Relaxed structures from a DFT study of interstitial H in amorphous In-Ga-Zn oxide (In:Ga:Zn = 1:1:2)

They can include metastable forms and reference structures, such as a clean host or a free molecule. Learned potentials proposed many of the starting structures, and made any amorphous part.

A periodic cell (Ga18HIn18O90Zn36, charge +1), relaxed in r2SCAN:
163
Lattice="12.8108 0 0 0 12.8108 0 0 0 12.8108" pbc="T T T"
O 10.583 0.306 0.152
Zn 0.264 4.483 0.233
O 6.825 5.176 0.229
Ga 8.999 12.129 0.288
O 11.922 6.045 0.482
Zn 7.296 7.065 0.494
O 3.908 9.107 0.549
Ga 3.268 3.236 0.553
O 2.416 1.657 0.676
O 2.108 4.678 0.735
O 8.841 10.33 0.682
In 4.229 11.332 0.731
Zn 1.991 8.507 0.804
Ga 6.689 0.934 0.971
O 12.036 2.816 0.984
O 4.987 0.458 1.08
O 0.405 12.61 1.262
O 4.556 5.972 1.401
Ga 11.483 9.686 1.431
Ga 10.449 3.604 1.538
O 7.178 2.634 1.567
In 11.528 0.825 1.939
In 5.965 4.428 1.996
O 7.954 12.746 1.983
O 4.332 3.158 2.114
Ga 2.85 5.753 2.062
O 10.457 8.297 2.056
Zn 5.157 8.649 2.057
O 0.48 9.349 2.096
Zn 3.456 0.93 2.229
O 7.092 7.964 2.151
Zn 11.334 6.573 2.314
Zn 8.693 9.151 2.252
O 2.823 11.791 2.285
O 2.15 7.394 2.353
O 9.946 2.154 2.549
O 5.348 10.596 2.489
O 11.326 11.225 2.492
O 10.158 5.059 2.558
In 0.783 11.351 2.857
Zn 6.92 11.46 3.086
In 8.149 1.659 3.382
O 7.13 5.175 3.518
O 2.568 4.803 3.621
Ga 0.93 8.143 3.598
Zn 3.801 10.841 3.643
O 12.758 6.335 3.703
O 8.35 10.318 3.808
O 12.044 0.702 3.943
Zn 10.057 11.377 3.872
Zn 3.708 3.305 3.971
O 4.997 8.148 3.963
O 3.088 1.477 4.067
Zn 9.109 4.755 4.07
In 6.798 7.165 4.148
O 6.424 0.482 4.302
O 2.354 9.411 4.331
Ga 0.945 4.934 4.405
O 9.173 0.214 4.724
In 1.092 1.253 4.749
O 0.182 3.284 4.665
O 1.219 11.949 4.768
O 8.329 3.164 4.964
Ga 3.623 8.31 5.135
O 12.643 8.429 5.078
Zn 4.581 0.75 5.195
Zn 10.803 1.15 5.246
Zn 6.712 4.173 5.318
O 9.817 6.129 5.291
O 4.075 11.667 5.35
O 4.867 3.631 5.471
H 9.231 6.905 5.454
O 2.969 6.726 5.604
O 7.966 8.1 5.617
O 10.388 10.453 5.553
Ga 7.59 12.783 5.69
Ga 8.62 9.827 5.754
Zn 4.391 5.523 5.95
O 6.273 6.007 5.954
In 11.777 6.603 5.969
Ga 11.824 9.594 6.242
In 2.232 10.845 6.195
O 7.222 11.058 6.219
O 0.731 5.368 6.26
Zn 5.303 10.716 6.478
O 3.859 9.363 6.69
O 0.997 1.613 6.758
In 12.544 3.39 6.756
O 10.677 2.096 6.867
Zn 8.754 2.591 6.89
O 7.452 1.15 7.043
O 4.243 1.237 7.066
O 0.38 10.401 7.129
Zn 7.049 7.272 7.193
Zn 2.102 6.293 7.306
O 11.189 8.162 7.267
Zn 4.235 3.165 7.45
O 11.309 5.146 7.564
O 3.64 4.973 7.732
O 8.898 9.746 7.712
Zn 2.407 1.046 7.917
O 8.161 3.994 8.078
Zn 9.516 5.34 8.21
O 5.46 11.311 8.31
O 2.283 11.855 8.29
In 5.88 0.746 8.404
O 8.563 7.023 8.504
Ga 9.871 8.403 8.513
Zn 3.993 8.67 8.53
Zn 11.38 1.407 8.646
O 5.679 7.634 8.576
O 2.37 7.591 8.667
Ga 0.47 11.387 8.672
O 12.582 3.007 8.796
In 7.459 10.725 8.77
O 5.513 2.806 8.962
Zn 4.572 5.965 9.072
O 11.856 12.438 9.059
O 2.642 2.175 9.455
Ga 6.948 3.814 9.462
Zn 3.868 11.593 9.537
In 12.222 4.923 9.589
O 7.456 12.638 9.558
O 6.238 5.397 10.125
O 10.208 5.188 10.192
In 7.201 7.342 10.183
O 10.575 8.566 10.178
O 4.763 0.368 10.261
Zn 1.003 2.4 10.265
O 0.168 6.684 10.275
O 7.612 9.384 10.327
O 3.819 9.684 10.259
O 0.354 10.472 10.28
O 10.422 1.719 10.388
Ga 1.948 7.112 10.415
Zn 4.227 2.266 10.513
Zn 8.848 0.636 10.574
Zn 9.655 3.429 10.667
O 3.471 6.165 10.723
O 7.789 2.89 10.812
Zn 12.382 8.634 10.937
O 9.57 11.593 11.137
Zn 2.058 10.197 11.169
In 11.659 11.869 11.215
Zn 6.249 12.298 11.164
O 12.777 3.697 11.298
O 0.29 0.737 11.399
In 9.325 9.499 11.613
Ga 4.927 9.184 11.716
O 1.509 8.401 11.751
O 5.852 7.605 11.867
Zn 11.668 2.05 11.979
O 4.455 3.487 11.995
In 4.932 5.587 12.044
O 8.693 7.354 11.983
In 10.276 6.044 12.116
O 5.71 10.778 12.147
O 2.634 11.73 12.141
O 7.622 0.402 12.268
O 11.524 9.872 12.408
Zn 7.746 3.527 12.625
Ga 1.52 0.269 12.711
O 9.657 4.026 12.695

A periodic cell (Ga18HIn18O90Zn36, charge +1), relaxed in HSE06:
163
Lattice="12.8108 0 0 0 12.8108 0 0 0 12.8108" pbc="T T T"
O 10.585 0.306 0.179
Zn 0.245 4.471 0.228
O 6.809 5.178 0.237
Ga 9.014 12.129 0.301
Ga 3.267 3.245 0.549
O 11.888 6.027 0.464
Zn 7.28 7.071 0.482
O 2.443 1.652 0.64
O 3.916 9.116 0.554
O 2.088 4.662 0.743
O 8.851 10.33 0.668
In 4.228 11.335 0.733
Zn 2.001 8.511 0.804
Ga 6.696 0.923 0.98
O 12.015 2.814 0.992
O 4.998 0.445 1.086
O 0.425 12.667 1.317
O 4.532 5.943 1.386
Ga 11.495 9.694 1.429
Ga 10.433 3.599 1.543
O 7.162 2.627 1.579
In 11.526 0.84 1.956
In 5.952 4.429 1.992
O 10.472 8.306 2.045
O 7.958 12.748 1.99
O 4.326 3.166 2.11
Ga 2.83 5.746 2.058
Zn 5.176 8.678 2.07
O 0.486 9.36 2.108
Zn 3.447 0.931 2.214
O 7.095 7.961 2.152
Zn 8.704 9.145 2.241
Zn 11.327 6.567 2.303
O 2.145 7.392 2.346
O 2.821 11.788 2.277
O 5.346 10.614 2.494
O 11.338 11.225 2.496
O 9.936 2.155 2.56
O 10.143 5.056 2.55
In 0.784 11.356 2.856
Zn 6.926 11.463 3.099
In 8.148 1.654 3.386
O 7.111 5.186 3.505
O 2.543 4.807 3.619
Ga 0.923 8.137 3.595
Zn 3.789 10.849 3.639
O 12.763 6.343 3.677
O 8.361 10.313 3.796
Zn 10.066 11.369 3.879
O 12.046 0.723 3.951
Zn 3.68 3.309 3.961
O 5.005 8.163 3.976
O 3.075 1.478 4.059
Zn 9.108 4.764 4.072
In 6.79 7.17 4.146
O 6.436 0.495 4.312
O 2.349 9.403 4.337
Ga 0.921 4.943 4.4
O 9.174 0.217 4.726
O 0.174 3.294 4.682
In 1.087 1.256 4.752
O 1.224 11.954 4.756
O 8.32 3.167 4.957
Ga 3.622 8.314 5.136
O 12.642 8.406 5.091
Zn 4.569 0.753 5.193
Zn 10.794 1.163 5.247
Zn 6.698 4.178 5.285
O 9.836 6.14 5.283
O 4.066 11.669 5.347
H 9.247 6.91 5.438
O 4.86 3.632 5.454
O 2.992 6.728 5.605
O 7.972 8.094 5.598
O 10.384 10.437 5.556
Ga 8.612 9.823 5.74
Ga 7.598 12.785 5.693
O 6.285 6.01 5.944
Zn 4.406 5.523 5.96
In 11.771 6.607 6.005
Ga 11.824 9.585 6.237
In 2.227 10.846 6.179
O 7.218 11.057 6.182
O 0.715 5.384 6.253
Zn 5.3 10.726 6.471
O 1.021 1.639 6.746
O 3.849 9.374 6.685
In 12.55 3.397 6.761
O 10.684 2.111 6.868
Zn 8.751 2.601 6.89
O 7.47 1.136 7.056
O 4.266 1.233 7.073
O 0.378 10.411 7.107
Zn 7.064 7.267 7.189
Zn 2.119 6.28 7.295
O 11.182 8.173 7.278
Zn 4.271 3.165 7.434
O 11.316 5.152 7.585
O 3.657 4.967 7.733
O 8.871 9.745 7.705
Zn 2.42 1.049 7.912
O 8.178 3.989 8.106
Zn 9.522 5.346 8.245
O 5.485 11.311 8.3
O 2.283 11.851 8.269
In 5.899 0.748 8.41
O 8.566 7.033 8.518
Ga 9.859 8.422 8.515
Zn 3.993 8.671 8.523
Zn 11.379 1.414 8.646
O 5.685 7.637 8.571
O 2.392 7.566 8.673
Ga 0.476 11.382 8.654
O 12.59 3.017 8.79
In 7.46 10.722 8.779
O 5.527 2.803 8.958
Zn 4.564 5.971 9.085
O 11.879 12.445 9.054
O 2.631 2.146 9.473
Ga 6.946 3.823 9.471
Zn 3.883 11.595 9.507
In 12.217 4.91 9.61
O 7.464 12.624 9.56
O 6.242 5.408 10.125
O 4.777 0.364 10.245
O 10.215 5.172 10.214
In 7.189 7.354 10.178
O 10.574 8.595 10.171
Zn 0.991 2.383 10.268
O 0.182 6.665 10.26
O 7.634 9.382 10.323
O 3.821 9.693 10.254
O 0.36 10.466 10.257
O 10.416 1.716 10.386
Ga 1.953 7.103 10.415
Zn 4.226 2.265 10.504
Zn 8.864 0.604 10.583
Zn 9.632 3.414 10.678
O 3.471 6.161 10.738
O 7.768 2.902 10.825
Zn 12.386 8.627 10.925
O 9.602 11.59 11.145
Zn 2.057 10.193 11.161
In 11.675 11.848 11.193
Zn 6.252 12.306 11.171
O 12.763 3.674 11.298
O 0.277 0.704 11.421
In 9.335 9.501 11.611
O 1.516 8.394 11.745
Ga 4.914 9.191 11.719
O 5.843 7.613 11.854
Zn 11.659 2.022 11.992
O 4.444 3.497 11.989
In 4.93 5.586 12.044
O 8.694 7.352 11.981
In 10.237 6.016 12.131
O 5.691 10.783 12.141
O 2.61 11.709 12.172
O 7.632 0.39 12.28
O 11.545 9.884 12.408
Zn 7.726 3.524 12.639
Ga 1.514 0.26 12.73
O 9.635 4.013 12.706

A periodic cell (Ga18In18O90Zn36), relaxed in r2SCAN:
162
Lattice="12.8108 0 0 0 12.8108 0 0 0 12.8108" pbc="T T T"
O 9.757 3.837 0.05
O 10.466 0.478 0.21
O 6.89 5.125 0.222
Zn 0.265 4.446 0.28
Ga 9.003 12.133 0.31
O 11.903 5.991 0.54
Zn 7.33 7.039 0.52
Ga 3.276 3.195 0.563
O 3.927 9.077 0.572
O 2.39 1.625 0.705
O 2.123 4.643 0.729
O 8.848 10.332 0.696
In 4.223 11.302 0.745
Zn 2 8.492 0.831
Ga 6.68 0.916 0.976
O 4.981 0.431 1.098
O 12.079 2.802 1.098
O 0.375 12.447 1.159
O 4.573 5.912 1.391
Ga 11.498 9.678 1.456
O 7.227 2.597 1.587
Ga 10.52 3.585 1.74
In 11.612 0.806 1.89
In 6.006 4.389 1.983
O 7.946 12.744 2.002
O 4.356 3.123 2.117
Ga 2.864 5.716 2.062
O 10.459 8.308 2.101
Zn 5.195 8.627 2.083
O 0.493 9.34 2.134
Zn 3.448 0.897 2.246
O 7.131 7.943 2.177
Zn 11.314 6.581 2.327
Zn 8.7 9.177 2.288
O 2.805 11.768 2.294
O 2.145 7.351 2.358
O 5.346 10.576 2.522
O 11.311 11.216 2.51
O 10.135 5.076 2.673
O 10.095 2.167 2.891
In 0.75 11.368 2.901
Zn 6.909 11.463 3.138
In 8.142 1.639 3.385
O 7.13 5.136 3.534
O 2.527 4.746 3.601
Ga 0.934 8.109 3.611
O 12.741 6.298 3.693
Zn 3.774 10.814 3.655
O 8.369 10.356 3.833
O 12.18 0.624 3.866
O 4.987 7.998 3.925
Zn 10.091 11.424 3.939
Zn 3.707 3.285 3.967
O 3.113 1.446 4.086
Zn 9.158 4.771 4.245
In 6.848 7.118 4.189
O 6.445 0.457 4.341
Ga 0.901 4.877 4.386
O 2.38 9.359 4.353
O 9.226 0.253 4.746
O 0.109 3.236 4.673
In 1.128 1.221 4.812
O 1.288 11.913 4.812
Zn 10.812 1.528 4.866
O 8.298 3.108 4.998
Ga 3.662 8.255 5.129
O 12.641 8.375 5.081
Zn 4.596 0.707 5.219
Zn 6.695 4.124 5.287
O 4.123 11.616 5.364
O 4.851 3.601 5.476
O 3.007 6.681 5.63
O 10.409 10.384 5.554
Ga 7.66 0.003 5.721
O 9.732 5.875 5.668
O 7.647 8.291 5.674
Ga 8.622 9.831 5.778
In 11.708 6.544 5.938
Zn 4.438 5.508 6.006
O 6.329 5.927 6.024
O 0.736 5.348 6.226
In 2.284 10.786 6.225
Ga 11.841 9.534 6.263
O 7.282 11.114 6.293
Zn 5.372 10.669 6.479
O 10.751 2.11 6.729
O 3.916 9.311 6.689
O 1.119 1.702 6.787
In 12.572 3.415 6.807
Zn 8.833 2.54 6.883
O 4.258 1.192 7.096
O 7.473 1.169 7.082
O 0.417 10.334 7.136
Zn 7.026 7.306 7.219
Zn 2.091 6.254 7.303
O 11.232 8.108 7.295
Zn 4.25 3.129 7.421
Zn 9.445 5.41 7.599
O 11.386 5.128 7.653
O 8.941 9.713 7.729
O 3.642 4.926 7.761
Zn 2.431 1.025 7.994
O 8.388 3.866 8.274
O 5.476 11.251 8.329
O 2.307 11.813 8.297
In 5.905 0.699 8.417
O 8.571 6.976 8.486
Ga 9.891 8.341 8.518
Zn 4.012 8.642 8.544
Zn 11.394 1.363 8.558
O 5.686 7.604 8.637
O 2.401 7.535 8.682
Ga 0.493 11.334 8.668
O 12.552 2.968 8.838
In 7.488 10.675 8.777
O 5.511 2.777 8.951
O 11.896 12.415 9.029
Zn 4.561 5.953 9.091
Ga 6.925 3.782 9.484
O 2.583 2.07 9.589
In 12.146 4.928 9.644
Zn 3.889 11.551 9.555
O 7.476 12.584 9.576
Zn 9.53 3.437 10.047
O 6.246 5.366 10.128
In 7.274 7.286 10.207
O 10.597 8.615 10.164
O 4.79 0.333 10.261
O 10.369 1.738 10.273
Zn 0.907 2.357 10.326
O 10.172 5.192 10.275
O 0.185 6.669 10.318
O 3.829 9.644 10.281
O 0.371 10.456 10.294
Ga 1.962 7.082 10.438
O 7.649 9.347 10.356
Zn 4.223 2.221 10.529
Zn 8.826 0.658 10.606
O 7.788 2.844 10.814
O 3.488 6.143 10.76
Zn 12.383 8.584 10.96
Zn 2.069 10.176 11.194
O 9.618 11.615 11.202
In 11.691 11.87 11.19
Zn 6.261 12.236 11.166
O 12.699 3.687 11.35
O 0.197 0.759 11.455
In 9.367 9.475 11.643
Ga 4.944 9.134 11.733
O 1.531 8.386 11.776
O 5.887 7.564 11.883
Zn 11.423 2.192 11.992
O 4.47 3.441 12.008
O 8.741 7.304 12.021
In 4.972 5.541 12.05
O 2.661 11.74 12.112
In 10.225 5.845 12.213
O 5.708 10.738 12.167
O 7.598 0.367 12.277
O 11.537 9.845 12.43
Zn 7.883 3.482 12.61
Ga 1.506 0.254 12.682

A periodic cell (Ga18HIn18O90Zn36, charge -1), relaxed in r2SCAN:
163
Lattice="12.8108 0 0 0 12.8108 0 0 0 12.8108" pbc="T T T"
Ga 1.471 0.204 0.035
O 10.594 0.159 0.017
O 6.797 5.138 0.248
Zn 0.275 4.223 0.377
O 11.949 5.798 0.36
Ga 3.257 3.214 0.532
O 3.843 9.085 0.48
O 8.699 10.304 0.602
O 2.441 1.609 0.698
Zn 1.923 8.585 0.737
Ga 9.091 12.097 0.736
O 2.091 4.632 0.767
Zn 7.756 6.849 0.765
In 4.332 11.263 0.75
O 5.04 0.46 0.964
Ga 6.773 0.807 1.135
O 12.102 2.596 1.073
H 9.226 6.164 1.212
O 4.474 6.077 1.418
Ga 11.492 9.853 1.369
O 7.133 2.603 1.647
Ga 10.527 3.439 1.628
O 0.553 12.507 1.551
Zn 5.005 8.286 1.903
In 11.559 0.628 2.003
In 5.917 4.464 2.012
Ga 2.743 5.814 2.038
O 10.887 8.214 1.953
O 0.49 9.588 2.038
O 4.297 3.184 2.115
O 6.985 7.909 2.142
Zn 7.562 9.87 2.132
Zn 3.61 0.995 2.235
Zn 11.5 6.353 2.172
O 1.854 7.39 2.222
O 5.694 10.382 2.245
O 10.741 11.374 2.206
O 8.004 12.676 2.176
O 9.905 1.927 2.417
O 3.316 11.8 2.518
O 10.546 4.782 2.826
In 1.391 11.242 2.985
In 8.146 1.776 3.432
O 7.087 5.255 3.496
Ga 0.654 8.236 3.507
O 2.53 4.923 3.633
Zn 10.01 8.411 3.63
Zn 4.855 11.157 3.676
O 8.657 9.796 3.824
O 12.72 6.436 3.859
O 4.829 8.028 3.861
Zn 9.778 11.449 3.861
O 12.001 0.717 4.045
Zn 3.622 3.39 3.97
Zn 9.096 4.995 4.043
O 3.027 1.558 4.051
In 6.832 7.301 4.216
O 6.288 0.948 4.335
O 2.01 9.303 4.393
Ga 1.017 5.124 4.623
O 9.504 6.821 4.64
O 11.957 8.739 4.595
O 9.058 0.302 4.742
O 0.308 3.424 4.75
In 1.032 1.362 4.778
O 1.337 12.069 4.835
O 8.367 3.339 4.984
Ga 3.465 8.295 5.012
Zn 4.501 0.874 5.218
Zn 6.654 4.205 5.231
Zn 10.762 0.926 5.399
O 4.283 11.685 5.356
O 4.795 3.726 5.467
Ga 7.406 0.181 5.611
O 2.865 6.722 5.647
In 11.368 6.627 5.717
O 10.266 10.769 5.684
O 7.188 8.595 5.82
Ga 8.493 9.943 5.823
Zn 4.391 5.634 6.013
O 6.295 6.013 5.982
O 7.187 11.253 5.976
Ga 11.692 9.724 6.143
In 2.347 10.878 6.148
O 0.493 5.55 6.408
Zn 5.463 10.55 6.516
O 3.848 9.349 6.583
In 12.326 3.497 6.728
O 0.822 1.645 6.807
O 10.691 4.976 6.826
O 10.609 2.024 6.914
Zn 8.742 2.703 6.886
O 7.378 1.29 7.043
O 0.377 10.349 6.991
O 4.15 1.288 7.088
O 11.089 8.206 7.111
Zn 6.924 7.349 7.255
Zn 4.19 3.218 7.419
Zn 1.974 6.336 7.368
O 3.558 5.006 7.744
O 8.819 9.811 7.729
Zn 2.302 1.066 7.866
O 2.326 11.82 8.184
Zn 9.5 5.382 8.258
O 5.616 11.325 8.302
In 5.849 0.774 8.394
Ga 9.823 8.436 8.443
O 8.336 3.823 8.45
O 8.521 7.046 8.472
Zn 3.962 8.683 8.462
Ga 0.509 11.335 8.541
Zn 11.354 1.437 8.63
O 5.571 7.595 8.647
O 2.346 7.65 8.677
O 12.446 3.187 8.792
O 5.427 2.836 8.964
In 7.708 10.938 9.031
O 12.041 12.532 8.995
Zn 4.499 5.948 9.119
Zn 3.967 11.56 9.435
O 2.514 2.119 9.456
Ga 6.854 3.767 9.597
O 7.411 0.055 9.666
In 12.301 4.842 9.998
O 6.186 5.391 10.142
O 10.571 8.61 10.076
O 4.689 0.38 10.243
O 10.238 5.13 10.225
O 0.174 6.705 10.168
In 7.164 7.348 10.225
O 3.746 9.718 10.19
O 0.361 10.437 10.154
Zn 0.876 2.148 10.278
Zn 9.471 3.347 10.333
O 7.535 9.393 10.345
O 10.407 1.687 10.378
Ga 1.945 7.155 10.413
Zn 4.113 2.275 10.486
O 9.585 11.426 10.589
Zn 8.911 0.523 10.814
O 3.381 6.111 10.762
Zn 12.341 8.636 10.842
O 7.684 2.861 10.955
In 11.61 11.807 11.05
Zn 2.03 10.256 11.127
Zn 6.201 12.482 11.267
O 0.028 3.455 11.424
O 0.247 0.606 11.516
Ga 4.889 9.195 11.627
In 9.288 9.489 11.566
O 1.426 8.444 11.697
O 8.657 7.344 11.823
O 5.746 7.616 11.806
O 4.391 3.516 11.955
O 5.633 10.813 12.004
Zn 11.508 1.954 12.051
In 4.94 5.637 12.058
In 10.081 5.852 12.28
O 11.465 9.942 12.334
O 7.72 0.274 12.422
O 2.541 11.601 12.371
Zn 7.801 3.45 12.757
O 9.738 3.761 12.762

A periodic cell (Ga18HIn18O90Zn36, charge -1), relaxed in HSE06:
163
Lattice="12.8108 0 0 0 12.8108 0 0 0 12.8108" pbc="T T T"
Ga 1.472 0.201 0.04
O 10.597 0.151 0.025
O 6.776 5.143 0.257
Zn 0.255 4.224 0.37
O 11.924 5.795 0.351
Ga 3.251 3.224 0.538
O 3.837 9.096 0.473
O 8.704 10.31 0.591
O 2.456 1.606 0.678
Zn 1.921 8.579 0.733
In 4.327 11.272 0.736
Ga 9.092 12.099 0.734
O 2.069 4.616 0.795
Zn 7.738 6.859 0.755
O 5.05 0.447 0.986
Ga 6.778 0.805 1.143
O 12.079 2.589 1.064
H 9.222 6.168 1.209
O 4.457 6.058 1.416
Ga 11.495 9.85 1.372
Ga 10.504 3.421 1.612
O 0.558 12.529 1.562
O 7.124 2.598 1.66
Zn 5.006 8.336 1.912
In 11.556 0.628 2.006
In 5.906 4.468 2.01
Ga 2.732 5.809 2.044
O 10.899 8.22 1.97
O 0.493 9.595 2.049
O 4.294 3.196 2.115
O 6.972 7.91 2.145
Zn 7.569 9.87 2.131
Zn 3.595 0.992 2.228
Zn 11.483 6.346 2.171
O 1.854 7.39 2.22
O 5.693 10.392 2.224
O 10.76 11.374 2.209
O 8.009 12.677 2.173
O 9.896 1.916 2.418
O 3.3 11.79 2.496
O 10.525 4.765 2.797
In 1.384 11.25 2.976
In 8.146 1.767 3.437
O 7.073 5.262 3.486
Ga 0.657 8.236 3.509
O 2.518 4.931 3.647
Zn 10.024 8.397 3.653
Zn 4.837 11.165 3.652
O 12.72 6.436 3.845
O 8.673 9.791 3.808
O 4.829 8.083 3.874
Zn 9.784 11.438 3.859
O 12.005 0.733 4.039
O 3.016 1.56 4.049
Zn 3.606 3.392 3.965
Zn 9.103 4.992 4.04
In 6.79 7.294 4.204
O 6.303 0.951 4.352
O 2.008 9.303 4.398
Ga 0.98 5.104 4.596
O 9.585 6.785 4.645
O 11.979 8.723 4.621
O 9.06 0.294 4.741
In 1.027 1.361 4.78
O 0.279 3.415 4.754
O 1.329 12.069 4.819
O 8.36 3.333 4.98
Ga 3.464 8.318 5.027
Zn 4.5 0.885 5.22
Zn 6.651 4.21 5.215
O 4.254 11.697 5.331
Zn 10.756 0.946 5.384
O 4.795 3.715 5.456
Ga 7.415 0.158 5.61
In 11.393 6.627 5.748
O 2.905 6.743 5.662
O 10.259 10.742 5.681
O 7.278 8.525 5.791
Ga 8.49 9.931 5.809
O 7.161 11.222 5.92
Zn 4.394 5.618 6.019
O 6.289 6.011 5.966
In 2.322 10.887 6.138
Ga 11.69 9.716 6.152
O 0.508 5.55 6.383
Zn 5.42 10.622 6.522
O 3.83 9.385 6.59
In 12.337 3.499 6.738
O 0.859 1.671 6.795
O 10.619 2.032 6.909
Zn 8.739 2.69 6.893
O 10.741 4.994 6.883
O 0.365 10.371 6.99
O 7.406 1.242 7.056
O 4.18 1.283 7.099
O 11.088 8.212 7.128
Zn 6.936 7.332 7.249
Zn 4.221 3.217 7.415
Zn 1.994 6.321 7.352
O 3.576 4.999 7.749
O 8.805 9.821 7.727
Zn 2.324 1.072 7.867
O 2.321 11.823 8.173
Zn 9.503 5.377 8.283
O 5.631 11.346 8.304
In 5.876 0.787 8.411
O 8.324 3.832 8.439
Ga 9.81 8.447 8.445
O 8.523 7.049 8.486
Zn 3.955 8.681 8.457
Ga 0.51 11.345 8.542
Zn 11.34 1.441 8.634
O 5.575 7.602 8.635
O 2.359 7.622 8.683
O 12.457 3.189 8.794
O 5.447 2.839 8.963
In 7.696 10.926 9.028
O 12.057 12.547 9.008
Zn 4.492 5.961 9.13
Zn 3.974 11.577 9.431
O 2.52 2.1 9.472
Ga 6.859 3.789 9.593
O 7.428 0.03 9.67
In 12.287 4.829 10.006
O 6.187 5.407 10.143
O 10.565 8.617 10.075
O 0.359 10.439 10.148
O 4.714 0.39 10.238
O 10.24 5.121 10.247
O 0.18 6.677 10.164
In 7.157 7.361 10.224
O 3.743 9.733 10.181
Zn 0.877 2.148 10.274
O 7.554 9.395 10.342
O 10.4 1.691 10.383
Zn 9.461 3.346 10.391
Ga 1.94 7.139 10.413
Zn 4.124 2.284 10.484
O 9.616 11.417 10.601
Zn 8.931 0.492 10.817
O 3.379 6.109 10.777
Zn 12.34 8.63 10.83
O 7.663 2.883 10.957
Zn 2.025 10.247 11.125
In 11.625 11.793 11.053
Zn 6.215 12.481 11.271
O 0.028 3.45 11.419
O 0.249 0.59 11.521
Ga 4.87 9.201 11.623
In 9.296 9.491 11.565
O 1.426 8.433 11.688
O 8.651 7.346 11.818
O 5.728 7.624 11.784
Zn 11.525 1.927 12.047
O 4.375 3.532 11.96
O 5.613 10.817 11.991
In 4.936 5.645 12.061
In 10.062 5.852 12.29
O 11.475 9.939 12.34
O 7.723 0.281 12.428
O 2.533 11.598 12.37
Zn 7.772 3.453 12.763
O 9.707 3.767 12.759
